Relaxed structures: amorphous SiO2/HfO2 with an oxide layer of 50% Al and 50% Pr

Each slab has the added oxide between SiO2 below and HfO2 above. Learned potentials melted, quenched and relaxed it. DFT then relaxed only its middle, for up to 12 steps.

A slab (Al4Hf24O108Pr4Si24), relaxed in r2SCAN:
164
Lattice="10.5 0 0 0 10.5 0 0 0 29" pbc="T T F"
O 3.771 7.743 5.276
O 9.585 5.311 5.379
O 9.465 2.635 5.502
O 9.933 0.17 5.554
O 1.26 6.575 5.553
O 5.697 9.625 5.556
O 1.648 9.165 5.654
O 7.476 1.032 5.917
O 9.752 8.157 5.933
O 6.062 6.858 6.047
Si 2.315 7.725 5.972
Si 10.224 6.617 6.117
Si 5.131 8.196 6.063
Si 9.016 1.282 6.27
O 4.958 1.707 6.253
Si 9.757 3.975 6.308
Si 0.182 9.459 6.27
Si 6.038 0.501 6.379
O 5.662 4.224 6.621
O 0.708 3.971 7.025
Si 4.71 3.021 7.191
O 3.136 3.356 7.219
Si 5.891 5.716 7.221
O 8.655 4.036 7.496
O 2.402 7.455 7.582
O 4.741 8.423 7.634
O 9.818 6.382 7.689
O 0.458 9.829 7.846
O 6.136 0.165 7.939
O 9.345 1.273 7.891
Si 1.774 3.389 8.09
O 4.539 5.926 8.113
O 7.151 5.95 8.21
Si 8.667 5.42 8.33
Si 3.788 7.325 8.389
O 1.317 1.88 8.521
Si 0.189 0.711 8.68
O 5.104 2.772 8.736
O 2.043 4.271 9.421
Si 6.114 10.2 9.544
O 8.881 5.458 9.915
O 3.429 7.394 9.94
O 7.507 9.37 9.933
O 0.068 0.539 10.238
O 4.799 9.448 10.165
Si 5.035 2.374 10.301
O 5.969 1.073 10.412
O 3.439 2.421 10.732
Si 2.535 3.803 10.913
Si 3.615 8.633 10.978
O 2.157 9.429 10.976
O 6.326 5.735 11.054
Si 7.943 5.859 11.165
O 5.747 3.323 11.422
Si 8.315 9.065 11.368
Si 0.738 10.094 11.377
O 9.975 9.05 11.52
O 3.656 4.862 11.568
O 8.127 7.403 11.747
O 1.175 3.679 11.771
Si 5.269 4.799 11.896
O 8.641 4.887 12.274
O 3.99 8.105 12.436
O 7.694 10.095 12.385
O 1.053 0.614 12.603
Al 10.117 3.807 12.557
O 9.558 2.251 13.335
O 5.544 5.152 13.481
Si 0.277 1.202 13.9
O 10.42 4.693 14.025
Pr 6.879 0.501 14.246
Pr 8.617 6.525 14.187
Pr 4.17 7.236 14.531
O 0.281 7.282 14.631
O 5.523 2.54 14.743
O 7.59 8.782 14.718
O 10.383 10.325 14.672
O 0.901 2.337 14.912
Al 6.161 4.148 14.917
O 4.937 9.647 14.988
O 7.886 4.385 15.115
O 2.575 5.497 15.143
Al 0.889 5.696 15.083
O 3.014 0.936 15.45
Hf 9.616 3.265 15.557
O 2.493 8.845 15.603
Pr 3.363 3.131 15.661
Si 3.623 10.048 15.843
O 8.6 1.505 15.856
Hf 0.497 8.88 15.862
O 6.076 7.298 16.143
O 5.216 4.857 16.234
Si 7.32 8.364 16.248
O 10.229 5.176 16.388
O 8.858 7.711 16.512
O 7.088 9.599 17.337
O 10.303 2.582 17.498
O 4.082 9.986 17.453
O 0.072 10.077 17.468
O 4.167 2.245 17.719
O 0.737 7.547 17.686
Hf 9.092 0.946 17.796
Hf 5.331 6.134 17.832
O 3.63 7.331 17.793
O 7.199 1.878 17.956
Hf 9.409 6.263 18.019
Hf 5.516 0.786 18.176
O 3.226 4.944 18.273
O 7.316 6.825 18.257
Al 2.103 6.366 18.398
O 8.736 4.524 18.814
O 0.678 5.309 18.871
O 5.72 4.536 19.083
Hf 0.212 3.447 19.298
Hf 3.86 3.397 19.299
Hf 3.745 8.78 19.292
Hf 0.37 8.962 19.292
O 8.894 9.929 19.315
Hf 7.274 3.319 19.379
Hf 7.301 8.566 19.355
O 2.079 9.892 19.469
O 5.596 9.887 19.562
O 2.005 2.601 19.716
O 9.1 2.124 19.776
O 5.425 7.389 19.771
O 9.251 7.439 19.752
O 5.507 2.067 19.857
O 2.113 7.382 19.863
O 3.803 3.34 21.445
O 7.301 3.341 21.448
O 0.297 3.34 21.451
O 0.302 8.591 21.461
O 3.804 8.592 21.461
O 7.306 8.594 21.462
O 0.302 0.814 21.648
O 3.802 0.812 21.647
O 0.304 6.065 21.648
O 3.803 6.066 21.644
O 7.303 6.068 21.649
O 7.302 0.813 21.655
Hf 2.052 1.93 21.931
Hf 5.552 1.928 21.933
Hf 9.051 1.931 21.937
Hf 2.054 7.182 21.942
Hf 5.553 7.183 21.941
Hf 9.053 7.184 21.943
Hf 0.302 4.594 23.035
Hf 3.802 4.593 23.029
Hf 7.3 4.592 23.033
Hf 0.302 9.848 23.044
Hf 3.801 9.847 23.044
Hf 7.302 9.845 23.047
O 2.053 3.301 23.4
O 5.551 3.299 23.402
O 9.048 3.301 23.408
O 2.052 8.553 23.415
O 5.554 8.551 23.417
O 9.055 8.553 23.418
O 2.052 0.497 23.465
O 5.549 0.494 23.469
O 9.053 0.496 23.469
O 2.054 5.741 23.462
O 5.55 5.74 23.462
O 9.052 5.741 23.463

A slab (Al4Hf24O108Pr4Si24), relaxed in r2SCAN:
164
Lattice="10.5 0 0 0 10.5 0 0 0 29" pbc="T T F"
O 0.125 0.099 5.324
O 0.422 7.996 5.381
O 2.744 9.601 5.53
O 8.546 9.056 5.627
O 8.246 1.367 5.748
Si 1.164 9.407 5.789
O 7.656 3.997 5.932
O 8.871 6.288 5.891
Si 9.131 0.048 6.03
Si 9.46 7.758 6.111
O 4.395 0.877 6.48
O 6.388 6.367 6.467
O 4.925 8.612 6.545
Si 7.792 2.586 6.737
Si 7.702 5.45 6.667
Si 3.871 9.848 6.715
O 3.899 6.18 7.188
Si 5.206 7.167 7.228
O 3.931 3.467 7.291
O 6.352 2.299 7.391
O 1.158 9.436 7.401
Si 4.771 2.083 7.523
O 9.624 7.905 7.747
O 9.299 10.493 7.66
O 8.867 2.793 7.949
Si 3.706 4.853 8.123
Si 10.282 9.322 8.207
O 7.91 5.144 8.272
O 3.472 9.816 8.303
O 2.251 5.004 8.822
O 5.641 7.363 8.793
O 4.45 1.598 9.037
Si 8.786 3.986 9.06
O 4.839 4.949 9.307
Si 3.423 0.408 9.499
O 1.904 1.053 9.596
O 10.289 4.442 9.571
O 0.139 9.52 9.76
Si 5.299 6.357 10.026
Si 1.269 4.838 10.147
O 9.992 1.596 10.231
O 8.011 3.331 10.314
Si 0.613 0.479 10.366
O 6.742 6.275 10.763
O 3.615 10.103 10.843
O 1.023 6.278 10.99
O 4.171 6.866 11.036
O 7.69 0.752 11.074
Si 8.679 2.05 11.055
O 1.959 3.842 11.29
O 9.073 7.174 11.548
Pr 2.587 8.301 11.642
Si 7.488 7.212 11.822
O 7.053 8.797 11.844
O 0.853 10.458 11.885
Si 10.403 6.565 12.249
Si 7.014 10.353 12.219
O 5.515 0.412 12.462
O 9.102 2.426 12.53
O 4.103 2.727 12.62
Si 2.56 3.272 12.715
O 10.104 5.248 13.061
O 1.768 1.943 13.207
O 0.611 7.735 13.163
Si 5.179 1.74 13.321
O 7.093 6.568 13.257
Si 1.372 0.395 13.372
O 6.463 2.656 13.634
O 7.762 0.246 13.698
O 2.449 9.69 13.704
Al 8.117 2.129 13.883
O 2.524 4.293 13.976
O 0.168 0.3 14.48
O 4.576 6.714 14.521
Si 6.209 7.004 14.53
O 6.207 8.625 14.6
O 4.67 1.102 14.797
Pr 0.349 4.549 15.041
Al 7.577 9.597 15.088
O 9.086 2.592 15.229
Hf 0.457 8.572 15.171
O 9.031 8.705 15.263
Pr 4.506 4.602 15.511
Pr 3.912 8.891 15.606
O 6.773 6.162 15.783
O 1.315 6.778 15.75
Al 10.269 1.445 15.871
O 1.12 2.563 16.145
O 1.752 9.8 16.166
Si 5.459 1.204 16.274
O 6.003 2.724 16.297
O 6.593 10.477 16.341
O 4.225 0.898 17.308
O 9.441 0.859 17.34
O 2.975 4.776 17.429
O 5.305 7.893 17.351
O 0.38 4.83 17.546
O 0.238 8.262 17.566
O 5.564 4.835 17.652
O 8.148 4.855 17.737
O 2.885 8.163 17.751
O 7.849 8.445 17.845
Hf 1.52 6.55 17.855
Hf 6.817 6.6 17.856
Hf 1.626 3.172 18.02
Hf 6.896 3.264 18.117
Hf 1.639 9.807 18.172
Al 7.11 10.046 18.281
O 1.325 1.233 18.401
O 6.603 1.266 18.37
Hf 4.245 4.803 19.217
Hf 9.528 4.84 19.209
Hf 4.36 8.151 19.177
Hf 9.425 8.269 19.199
Hf 4.736 1.121 19.326
Hf 9.878 1.206 19.28
O 5.636 9.755 19.29
O 0.203 3.149 19.426
O 0.192 6.56 19.4
O 5.461 3.114 19.508
O 5.507 6.498 19.506
O 8.271 3.004 19.63
O 2.997 3.068 19.569
O 2.895 6.42 19.59
O 8.177 6.557 19.642
O 0.241 9.834 19.627
O 3.135 10.02 19.617
O 8.289 10.134 19.655
O 4.113 1.263 21.321
O 9.366 1.264 21.333
O 4.114 4.77 21.326
O 9.365 4.767 21.334
O 4.113 8.263 21.323
O 9.366 8.261 21.333
O 1.587 1.263 21.519
O 6.838 1.264 21.523
O 1.584 4.767 21.514
O 6.839 4.765 21.523
O 1.583 8.26 21.52
O 6.837 8.265 21.526
Hf 2.703 3.016 21.801
Hf 7.956 3.014 21.814
Hf 2.704 6.514 21.806
Hf 7.955 6.516 21.817
Hf 2.701 10.012 21.803
Hf 7.953 10.014 21.815
Hf 0.121 1.262 22.914
Hf 5.364 1.263 22.908
Hf 0.121 4.763 22.915
Hf 5.367 4.764 22.911
Hf 0.119 8.261 22.918
Hf 5.363 8.264 22.912
O 1.268 3.016 23.331
O 4.071 3.015 23.275
O 6.512 3.014 23.335
O 9.325 3.014 23.288
O 1.268 6.509 23.337
O 4.069 6.523 23.285
O 6.511 6.513 23.339
O 9.323 6.52 23.294
O 1.269 10.011 23.336
O 4.07 10.015 23.276
O 6.512 10.015 23.339
O 9.326 10.016 23.287

A slab (Al4Hf24O108Pr4Si24), relaxed in r2SCAN:
164
Lattice="10.5 0 0 0 10.5 0 0 0 29" pbc="T T F"
O 7.008 1.477 5.27
O 7.602 4.289 5.303
O 7.91 9.407 5.356
O 3.692 1.853 5.471
O 8.846 6.849 5.529
O 3.615 4.779 5.571
O 2.352 7.379 5.646
O 5.194 10.15 5.675
O 0.074 8.82 5.879
Si 6.789 10.482 5.915
Si 7.038 2.917 6.04
O 2.514 9.981 5.973
Si 9.007 8.393 6.082
Si 3.836 0.393 6.224
Si 3.943 3.288 6.225
Si 7.943 5.652 6.176
Si 2.973 6.073 6.394
Si 1.629 8.667 6.367
O 6.534 6.389 6.488
O 5.534 3.272 6.581
O 1.665 5.462 7.145
O 8.116 2.613 7.206
O 4.109 6.675 7.399
O 2.869 3.189 7.455
O 8.678 5.124 7.54
O 6.96 10.434 7.536
O 8.649 8.45 7.68
O 3.984 0.674 7.83
O 0.127 3.354 7.758
Si 5.672 6.67 7.819
Si 1.584 4.051 7.923
O 1.655 8.47 7.993
Si 9.042 3.619 8.054
O 6.181 8.06 8.515
Si 7.398 9.168 8.456
O 5.913 5.393 8.787
Si 3.642 0.7 9.407
O 8.7 3.382 9.618
O 1.671 4.287 9.564
Si 1.659 8.871 9.553
O 2.525 1.829 9.723
O 2.963 9.798 9.832
O 8.035 9.512 9.91
O 0.258 9.558 9.948
O 4.182 3.915 10.065
Si 5.163 5.178 10.189
O 4.929 1.094 10.289
Si 2.727 3.292 10.335
O 9.5 7.295 10.323
O 4.394 6.557 10.535
O 1.921 7.551 10.501
Si 9.402 8.866 10.587
Si 8.573 2.524 11.034
O 7.258 1.582 11.208
O 6.239 4.822 11.293
O 9.938 1.82 11.379
Si 3.184 7.115 11.446
Pr 10.27 5.738 11.644
Si 5.725 1.272 11.717
O 2.447 3.211 11.913
O 8.483 3.827 12.094
O 2.578 5.811 12.212
O 9.471 9.178 12.199
O 3.663 8.297 12.389
Si 7.31 4.912 12.462
O 5.252 10.396 12.498
O 8.084 6.295 12.633
O 5.383 2.442 12.747
O 2.473 0.072 13.14
Si 2.545 4.405 13.052
Si 3.873 9.756 13.087
Pr 0.421 1.629 13.417
O 0.999 4.331 13.54
O 0.248 7.135 13.467
Si 9.97 8.557 13.632
O 6.572 4.707 13.896
Al 5.301 3.456 14.148
O 3.702 4.128 14.079
O 0.328 9.732 14.392
O 5.889 7.748 14.476
O 8.693 8.315 14.622
O 3.914 9.562 14.74
O 9.1 1.709 14.752
Hf 7.45 6.658 14.771
O 9.079 5.312 14.985
Al 2.089 10.045 15.033
Hf 0.543 5.623 15.195
O 2.441 6.389 15.321
O 1.833 1.229 15.547
Al 5.183 8.737 15.677
O 5.813 2.965 15.752
O 0.612 3.84 16.144
Pr 8.488 3.444 16.177
Pr 8.715 10.192 16.161
O 6.321 9.853 16.447
O 1.967 9.106 16.503
O 6.905 6.19 16.621
O 0.404 6.733 16.874
Hf 2.445 7.326 16.973
Hf 1.282 2.253 17.095
O 4.491 7.891 17.111
O 9.846 1.61 17.384
Hf 5.142 3.144 17.582
O 9.117 8.61 17.728
O 4.539 5.044 17.811
O 4.6 1.224 17.87
O 2.853 3.121 18.1
O 9.505 4.679 18.059
Hf 5.808 6.672 18.245
O 6.967 3.468 18.36
Al 0.148 5.965 18.419
Hf 5.997 10.283 18.413
O 7.739 0.621 18.607
O 1.902 5.958 18.73
O 1.352 1.136 18.964
O 6.564 8.477 18.979
Hf 9.648 1.08 19.338
O 7.383 6.22 19.43
Hf 3.304 1.299 19.526
Hf 8.263 4.457 19.548
Hf 3.349 4.833 19.514
Hf 8.549 8.117 19.479
O 9.872 6.526 19.898
O 4.523 10.233 19.906
O 4.412 3 19.985
O 4.58 6.306 19.952
O 9.635 2.935 20.053
O 9.749 9.757 20.072
O 3.268 4.689 21.647
O 8.517 4.679 21.648
O 3.267 1.195 21.654
O 8.517 1.178 21.653
O 3.267 8.197 21.65
O 8.517 8.181 21.651
O 0.546 1.188 21.849
O 5.796 1.186 21.846
O 0.546 4.686 21.849
O 5.796 4.686 21.843
O 5.796 8.189 21.845
O 0.544 8.191 21.85
Hf 4.681 2.937 22.132
Hf 9.932 2.935 22.135
Hf 4.684 6.438 22.129
Hf 9.934 6.435 22.134
Hf 4.68 9.938 22.136
Hf 9.93 9.938 22.138
Hf 2.017 1.191 23.24
Hf 7.266 1.181 23.238
Hf 2.022 4.688 23.235
Hf 7.269 4.681 23.233
Hf 2.019 8.191 23.237
Hf 7.267 8.181 23.236
O 3.315 2.944 23.609
O 8.561 2.93 23.606
O 3.317 6.441 23.601
O 8.566 6.425 23.606
O 3.312 9.942 23.611
O 8.561 9.926 23.612
O 0.871 2.94 23.665
O 6.12 2.934 23.66
O 0.877 6.44 23.66
O 6.124 6.435 23.657
O 0.87 9.943 23.666
O 6.119 9.934 23.664

A slab (Al4Hf24O108Pr4Si24), relaxed in r2SCAN:
164
Lattice="10.5 0 0 0 10.5 0 0 0 29" pbc="T T F"
O 0.666 5.363 5.227
O 9.705 2.914 5.309
O 2.442 7.147 5.596
O 10.183 0.298 5.736
O 4.953 0.424 5.667
O 7.594 1.298 5.747
O 0.193 8.203 5.833
O 2.316 9.972 5.833
Si 10.303 4.247 6.042
Si 0.956 6.766 6.05
Si 9.18 1.547 6.085
O 4.221 5.457 6.075
O 5.508 2.968 6.202
Si 6.073 1.426 6.349
O 6.653 5.391 6.34
O 4.506 8.368 6.295
Si 0.749 9.684 6.299
Si 3.874 9.891 6.37
O 9.153 5.271 6.501
Si 3.725 6.947 6.532
Si 5.353 4.503 6.72
O 3.153 3.18 6.98
Si 7.882 5.614 7.346
O 0.578 3.699 7.364
O 0.909 6.389 7.649
O 9.308 1.839 7.684
O 6.154 0.969 7.915
O 0.769 9.697 7.932
O 3.804 10.355 7.934
O 7.91 7.113 7.996
O 3.369 6.848 8.129
O 5.13 4.514 8.341
Si 10.492 2.656 8.459
Si 3.32 3.36 8.484
O 7.689 4.542 8.567
O 1.204 1.643 8.837
Si 2.011 6.292 8.835
Si 4.909 0.551 8.884
O 2.497 4.624 9.213
Si 0.959 0.073 9.27
O 3.991 2.065 9.3
Si 6.359 4.279 9.433
O 5.91 7.53 9.5
Si 7.547 7.662 9.485
O 6.479 2.766 9.825
O 9.872 3.227 9.798
O 7.999 9.188 9.8
O 10.107 0.098 10.153
O 1.274 6.805 10.168
O 5.626 0.343 10.342
O 2.059 9.948 10.264
O 8.12 6.646 10.626
O 6.02 5.194 10.715
Si 5.368 6.724 10.799
Si 8.752 10.168 10.878
O 8.097 1.342 11.021
Si 6.367 1.678 10.985
O 3.846 6.427 11.107
Si 9.266 2.744 11.21
O 8.349 4.044 11.546
Si 1.019 6.705 11.779
Si 8.525 5.67 11.874
O 3.829 9.22 11.909
Si 2.251 9.592 11.862
O 10.017 6.213 12.127
O 5.928 7.608 12.053
O 10.374 2.385 12.242
O 5.846 2.282 12.325
O 1.355 8.234 12.327
O 8.741 9.66 12.352
O 1.864 5.598 12.599
O 1.947 0.305 12.833
Pr 2.11 2.603 12.787
Al 3.571 5.85 12.77
Si 4.855 8.506 12.92
O 4.352 4.392 13.273
O 7.675 5.568 13.271
Hf 6.287 3.946 13.672
O 3.96 7.321 13.717
O 5.593 9.397 14.002
Pr 7.968 9.903 14.514
O 7.164 2.464 14.564
O 1.604 3.336 14.712
O 7.407 7.723 15.1
O 10.242 6.347 15.221
Hf 8.268 6.003 15.419
Pr 1.291 8.19 15.368
O 6.347 4.954 15.484
O 9.3 3.973 15.671
Hf 0.745 4.624 15.827
Pr 5.153 7.626 15.782
O 9.87 9.282 15.814
Al 8.227 2.592 15.942
O 3.216 9.289 16.056
O 2.283 6.012 16.187
O 8.598 0.914 16.251
O 7.784 6.09 17.375
O 7.549 3.172 17.476
O 4.671 6.133 17.525
O 1.457 4.033 17.642
Al 3.027 5.172 17.643
O 4.345 3.751 17.711
O 7.76 8.842 17.7
Hf 9.47 10.092 17.653
Hf 6.242 4.765 17.846
O 4.976 8.728 17.827
O 1.14 9.058 17.765
Hf 3.183 9.954 17.919
O 5.02 0.595 18.417
O 2.559 1.303 18.541
O 10.126 1.383 18.459
Al 6.385 9.875 18.493
O 7.71 0.511 18.861
O 9.969 6.499 18.85
O 2.674 6.364 18.992
Hf 1.061 2.682 19.117
Hf 8.139 7.347 19.098
Hf 8.229 2.347 19.204
Hf 4.364 2.373 19.167
Hf 1.002 7.624 19.227
Hf 4.63 7.319 19.277
O 6.358 6.146 19.423
O 6.279 3.35 19.601
O 9.728 8.904 19.622
O 9.805 3.561 19.743
O 2.992 8.842 19.654
O 2.819 3.533 19.814
O 6.321 8.716 19.822
O 1.073 7.598 21.339
O 4.568 7.596 21.35
O 8.067 7.599 21.343
O 1.065 2.348 21.357
O 4.568 2.345 21.352
O 8.066 2.349 21.352
O 1.073 4.873 21.541
O 4.57 4.873 21.542
O 8.07 4.876 21.54
O 1.071 10.128 21.536
O 4.572 10.124 21.549
O 8.069 10.126 21.543
Hf 2.821 3.757 21.836
Hf 6.32 3.759 21.831
Hf 9.819 3.761 21.837
Hf 2.82 9.01 21.828
Hf 6.321 9.011 21.833
Hf 9.82 9.014 21.822
Hf 1.069 1.093 22.937
Hf 4.571 1.096 22.938
Hf 8.07 1.097 22.936
Hf 1.073 6.35 22.925
Hf 4.572 6.344 22.933
Hf 8.071 6.349 22.928
O 2.82 2.389 23.312
O 6.318 2.39 23.307
O 9.813 2.393 23.314
O 2.815 7.642 23.303
O 6.324 7.639 23.305
O 9.821 7.644 23.293
O 2.823 5.199 23.357
O 6.321 5.197 23.356
O 9.822 5.204 23.355
O 2.816 10.447 23.356
O 6.323 10.447 23.364
O 9.822 10.449 23.353

A slab (Al4Hf24O108Pr4Si24), relaxed in r2SCAN:
164
Lattice="10.5 0 0 0 10.5 0 0 0 29" pbc="T T F"
O 9.567 7.525 5.099
O 6.724 8.22 5.077
O 1.742 6.793 5.555
O 4.538 7.1 5.598
Si 8.147 7.855 5.867
Si 5.357 8.448 6.016
Si 0.199 6.823 6.077
O 7.968 3.675 6.247
O 10.166 5.298 6.327
Si 3.17 6.574 6.327
O 4.016 9.436 6.358
O 6.979 1.038 6.54
O 5.403 3.307 6.527
O 3.407 5.007 6.578
O 8.493 9.266 6.649
O 7.877 6.436 6.711
Si 6.842 2.643 6.875
Si 8.683 5.002 6.933
O 6.141 8.973 7.373
Si 7.304 10.127 7.36
Si 4.506 4.257 7.494
O 0.11 7.643 7.479
O 3.148 7.397 7.731
Si 3.329 9.028 7.806
O 1.824 9.548 8.056
O 5.345 5.358 8.407
O 6.963 2.756 8.485
O 3.683 3.305 8.505
O 8.854 4.557 8.506
Si 0.592 8.653 8.643
O 7.638 0.006 8.887
O 9.391 1.949 9.133
O 4.172 9.455 9.122
O 10.077 9.801 9.126
Si 8.359 3.189 9.169
Si 9.071 0.422 9.566
O 2.564 1.058 9.572
Si 2.782 2.595 9.662
O 1.481 3.545 9.908
Si 5.452 5.709 9.992
O 7.021 6.051 10.191
O 0.884 8.014 10.158
O 4.638 6.985 10.592
O 7.995 3.53 10.667
O 0.316 5.694 10.841
Pr 4.287 0.194 10.913
O 3.626 2.59 11.146
O 5.037 4.575 11.088
O 8.942 7.534 11.108
O 9.115 0.553 11.176
Si 1.042 4.33 11.238
Si 0.026 7.207 11.273
Si 7.709 6.59 11.537
O 6.663 0.529 12.001
O 10.335 3.547 12.018
Si 8.73 3.815 12.051
Si 3.894 3.928 12.062
O 2.381 4.595 12.123
Si 4.921 7.359 12.161
Si 8.147 1.006 12.371
O 6.61 7.46 12.371
O 8.233 5.321 12.46
O 4.463 8.857 12.466
O 8.148 2.57 12.904
O 0.223 7.334 12.918
O 4.428 6.293 13.235
O 4.354 0.717 13.648
O 4.311 3.539 13.576
O 8.714 0.23 13.708
Pr 6.097 9.885 13.896
O 10.259 5.079 14.337
Si 10.226 6.679 14.345
O 0.853 2.075 14.522
Al 9.973 0.943 14.745
O 8.758 7.284 14.871
Pr 3.173 1.809 15.043
Pr 4.999 5.176 15.092
Al 10.451 3.555 15.173
O 9.024 2.394 15.309
O 6.126 7.856 15.447
O 0.778 7.254 15.474
O 3.413 7.159 16.018
Si 7.595 7.231 16.016
O 10.26 10.399 16.103
Al 4.626 8.399 16.25
O 6.779 0.048 16.256
O 3.417 3.951 16.311
O 7.155 5.697 16.308
O 3.789 9.936 16.268
Hf 7.63 1.845 16.527
Si 1.898 7.368 16.579
O 6.24 3.215 16.679
O 0.302 3.946 16.775
O 7.968 8.034 17.412
O 1.698 8.726 17.519
O 1.806 6.286 17.82
O 8.531 3.031 17.937
O 5.087 8.433 17.959
Hf 0.03 10.091 17.984
O 8.536 0.45 18.121
O 1.71 0.806 18.088
Hf 3.165 4.636 18.111
Hf 7 4.58 18.109
O 5.071 5.579 18.129
O 5.15 0.504 18.287
Hf 6.813 9.722 18.273
Hf 3.36 9.979 18.323
Al 10.196 4.173 18.366
O 8.857 5.457 18.372
O 1.467 3.993 18.956
O 3.65 3.001 19.187
O 10.245 8.378 19.172
O 6.714 3.082 19.6
Hf 5.099 7.069 19.584
Hf 8.649 7.073 19.555
Hf 5.147 1.856 19.734
Hf 8.549 1.865 19.666
Hf 1.55 2.13 19.695
Hf 1.539 7.24 19.651
O 6.911 8.313 19.749
O 3.244 8.434 19.671
O 10.109 3.08 19.865
O 10.399 0.608 19.975
O 6.835 5.822 19.99
O 6.893 0.512 20.115
O 3.303 0.66 20.136
O 3.306 5.906 20.056
O 10.434 6.045 20.183
O 1.606 7.014 21.745
O 5.101 7.016 21.748
O 8.601 7.019 21.745
O 1.597 1.764 21.753
O 5.109 1.766 21.75
O 8.602 1.771 21.75
O 1.603 4.484 21.942
O 5.102 4.487 21.938
O 8.602 4.492 21.945
O 1.6 9.737 21.943
O 5.101 9.738 21.947
O 8.601 9.742 21.942
Hf 3.351 0.351 22.233
Hf 6.851 0.357 22.235
Hf 10.351 0.357 22.234
Hf 3.352 5.603 22.229
Hf 6.851 5.605 22.228
Hf 10.353 5.603 22.228
Hf 1.601 3.018 23.336
Hf 5.103 3.019 23.332
Hf 8.602 3.019 23.337
Hf 1.6 8.264 23.331
Hf 5.101 8.266 23.334
Hf 8.6 8.269 23.33
O 3.354 1.722 23.703
O 6.856 1.724 23.711
O 10.349 1.723 23.711
O 3.352 6.97 23.703
O 6.85 6.973 23.703
O 10.354 6.973 23.7
O 3.352 4.164 23.759
O 6.849 4.167 23.757
O 10.353 4.166 23.76
O 3.348 9.413 23.762
O 6.851 9.415 23.76
O 10.349 9.414 23.758

A slab (Al4Hf24O108Pr4Si24), relaxed in r2SCAN:
164
Lattice="10.5 0 0 0 10.5 0 0 0 29" pbc="T T F"
O 8.241 4.316 5.196
O 5.349 4.508 5.328
O 0.232 5.026 5.315
O 10.277 2.437 5.717
O 2.716 5.594 5.729
O 0.695 7.567 5.785
Si 9.689 3.949 5.901
Si 6.854 4.629 6.01
O 0.072 10.287 5.964
Si 1.188 6.043 6.133
O 2.595 9.152 6.144
O 8.18 1.117 6.157
Si 3.985 4.705 6.254
O 5.634 1.477 6.377
Si 9.772 1.103 6.515
O 3.477 3.138 6.492
O 6.851 6.189 6.52
Si 0.996 9.025 6.452
O 5.046 8.304 6.957
Si 7.044 1.832 7.072
Si 4.295 1.884 7.189
O 6.988 3.467 7.162
Si 3.743 9.258 7.293
O 3.729 0.395 7.507
O 9.613 4.097 7.528
O 4.532 5.652 7.504
Si 5.669 6.847 7.459
O 0.929 5.877 7.743
O 0.747 9.041 8.063
O 9.845 1.242 8.167
O 7.288 1.22 8.568
O 4.702 2.615 8.574
Si 10.188 5.199 8.567
O 3.22 8.6 8.686
O 8.946 6.193 8.851
O 6.398 7.083 8.884
Si 8.767 0.913 9.329
Si 1.711 8.756 9.308
O 6.688 4.542 9.52
Si 7.411 6.023 9.575
Si 5.403 3.512 9.775
O 0.379 4.946 10.007
O 0.873 7.619 10.129
O 9.21 10.111 10.114
O 8.913 2.194 10.333
O 4.198 4.396 10.385
O 1.798 9.911 10.434
Si 0.929 6.186 10.936
O 5.854 2.557 11.021
O 6.937 9.208 11.057
O 2.515 6.128 11.176
O 7.361 6.487 11.168
O 2.361 1.59 11.555
O 4.237 10.26 11.56
Si 2.685 0 11.69
Si 3.526 5.02 11.7
Si 9.308 2.275 11.874
O 0.19 3.142 12.001
Si 7.194 7.931 11.996
Pr 10.236 9.225 12.027
Al 5.817 10.043 12.121
O 0.076 6.348 12.262
Si 6.473 2.582 12.513
Si 1.675 2.684 12.482
O 8.026 3.158 12.468
O 2.665 3.946 12.573
O 9.419 0.908 12.704
O 4.585 5.723 12.691
O 8.494 7.861 12.935
O 6.462 1.004 12.982
O 1.979 9.872 12.993
O 5.977 8.437 13.088
O 5.82 3.653 13.541
Pr 8.933 5.371 13.572
O 1.443 2.051 13.976
Si 5.291 5.133 14.038
O 6.492 6.182 14.433
O 9.582 3.378 14.54
O 10.216 9.377 14.501
Pr 8.311 0.613 14.836
Al 6.144 7.98 14.838
Si 0.48 2.872 15.069
O 4.282 5.013 15.273
O 7.6 8.82 15.426
Pr 1.746 10.29 15.367
O 1.448 4.003 15.64
O 9.78 6.14 15.638
O 4.785 8.713 15.619
O 7.008 2.088 15.831
Hf 9.41 8.094 15.842
O 3.835 2.227 15.937
Al 3.151 3.829 15.925
O 0.092 1.593 16.043
Hf 5.516 2.14 17.005
O 0.226 9.078 16.971
O 3.034 10.207 17.395
O 6.07 7.22 17.527
O 5.835 0.215 17.552
O 8.581 3.858 17.618
O 5.921 4.085 17.594
O 3.273 4.323 17.612
Hf 4.769 8.971 17.588
O 8.666 0.288 17.691
O 3.452 7.304 17.726
O 8.852 7.295 17.748
Hf 9.834 5.46 17.81
Hf 9.691 2.116 17.945
Hf 4.814 5.71 18.057
O 0.522 3.57 18.316
Al 10.116 9.681 18.543
O 0.506 0.803 18.725
O 1.008 5.957 18.798
O 6.241 2.108 19.115
Hf 2.367 0.237 19.207
Hf 7.209 0.276 19.173
Hf 7.257 3.888 19.22
Hf 2.212 3.993 19.23
Hf 7.405 7.367 19.182
Hf 2.226 7.457 19.288
O 6.237 9.01 19.306
O 1.029 9.021 19.445
O 3.087 2.153 19.576
O 8.778 5.541 19.614
O 6.202 5.669 19.563
O 8.706 2.158 19.704
O 3.487 5.634 19.749
O 3.596 9.119 19.712
O 8.79 9.183 19.685
O 2.316 0.369 21.353
O 7.566 0.371 21.355
O 2.318 3.875 21.355
O 7.568 3.869 21.355
O 2.317 7.37 21.354
O 7.567 7.372 21.354
O 4.846 7.372 21.55
O 4.847 0.371 21.551
O 10.094 0.369 21.551
O 4.846 3.87 21.552
O 10.098 3.87 21.551
O 10.096 7.366 21.551
Hf 3.734 2.12 21.835
Hf 8.983 2.12 21.837
Hf 3.732 5.621 21.838
Hf 8.982 5.617 21.838
Hf 3.732 9.121 21.837
Hf 8.982 9.117 21.837
Hf 1.069 0.368 22.938
Hf 6.32 0.37 22.942
Hf 1.07 3.869 22.941
Hf 6.32 3.87 22.941
Hf 1.07 7.367 22.941
Hf 6.318 7.37 22.94
O 2.366 2.121 23.306
O 7.617 2.123 23.312
O 2.366 5.623 23.313
O 7.614 5.621 23.309
O 2.367 9.12 23.311
O 7.617 9.12 23.313
O 5.174 2.119 23.366
O 10.425 2.12 23.364
O 5.173 5.622 23.365
O 10.423 5.618 23.367
O 5.175 9.122 23.364
O 10.425 9.118 23.361
